Relaxed surfaces of Ga8As7N (F-43m)

Miller indices refer to the conventional cell with roughly a = 11.2 Å. A slab's termination, or an adsorbate's site, needn't be the most stable one. Unless it was free, the lattice is the bulk crystal's, which may come from another functional.

A (310) slab (42 As, 48 Ga and 6 N atoms), relaxed in r2SCAN+rVV10:
96
Lattice="11.0171 0 0 0 17.4196 0 0 0 24.4006" pbc="T T F"
As 7.513 8.201 6.977
As 7.95 17.275 6.988
As 6.042 1.419 7.44
As 5.756 9.868 7.545
Ga 10.271 12.505 7.453
As 0.118 10.309 7.61
Ga 10.283 3.574 7.786
Ga 0.967 14.158 8.088
Ga 0.97 5.336 8.194
Ga 7.417 15.352 8.344
N 10.846 1.911 8.403
As 3.043 4.252 8.394
Ga 6.847 6.486 8.487
Ga 9.401 8.855 8.486
As 2.881 12.837 8.501
As 8.046 4.366 8.608
As 8.236 13.063 8.623
Ga 9.668 0.441 8.741
Ga 4.604 0.211 8.893
Ga 4.61 8.548 9.174
Ga 6.775 11.188 9.411
Ga 1.355 2.556 9.463
As 10.839 7.036 9.452
As 10.924 15.763 9.533
Ga 6.801 2.509 9.57
Ga 1.123 11.433 9.622
N 5.482 6.901 9.829
As 5.518 15.641 9.792
Ga 4.195 5.339 10.311
As 2.683 9.519 10.305
As 2.843 0.854 10.397
Ga 9.502 5.226 10.432
Ga 4.021 13.813 10.366
As 8.255 9.607 10.477
Ga 9.743 13.737 10.553
As 8.194 0.892 10.682
N 10.953 12.201 11.244
As 5.437 3.432 11.341
As 11.007 3.525 11.311
Ga 6.751 7.735 11.29
Ga 1.27 7.832 11.274
As 5.527 12.137 11.27
Ga 1.37 16.559 11.281
Ga 6.674 16.69 11.723
Ga 9.794 10.701 12.045
As 2.714 6.114 12.127
Ga 4.112 10.356 12.081
As 2.734 14.792 12.146
Ga 9.621 1.838 12.319
As 8.223 6.08 12.274
As 8.243 14.821 12.255
Ga 4.285 1.493 12.356
Ga 1.166 12.924 12.677
As 0.019 0.056 13.131
Ga 6.778 4.362 13.127
Ga 1.243 4.459 13.11
As 5.499 8.669 13.09
As 10.946 8.761 13.06
Ga 6.879 13.054 13.119
N 5.445 17.412 13.156
As 2.685 11.302 13.719
Ga 4.234 15.876 13.847
As 2.746 2.587 13.924
Ga 3.993 6.968 13.968
As 8.352 11.34 14.003
Ga 9.529 15.8 14.035
As 8.191 2.675 14.096
Ga 9.703 6.854 14.089
N 10.991 5.292 14.571
As 0.01 13.972 14.609
Ga 6.631 0.761 14.779
Ga 1.293 9.685 14.83
As 5.33 5.158 14.949
Ga 6.864 9.638 14.938
As 5.415 13.85 14.868
Ga 1.266 1.006 14.99
Ga 10.119 3.646 15.227
Ga 10.113 11.983 15.507
Ga 4.16 11.753 15.659
As 2.538 7.827 15.792
As 2.727 16.55 15.777
Ga 3.893 3.339 15.914
Ga 1.339 5.708 15.914
As 8.389 16.776 15.899
As 8.551 7.941 16.007
N 5.338 10.282 15.997
Ga 1.909 14.261 16.057
Ga 6.479 6.857 16.207
Ga 6.475 15.456 16.312
Ga 4.774 8.62 16.615
As 5.626 1.885 16.791
As 0.247 2.325 16.855
Ga 4.763 17.109 16.947
As 0.534 10.774 16.96
As 2.005 3.992 17.424
As 2.442 12.338 17.413
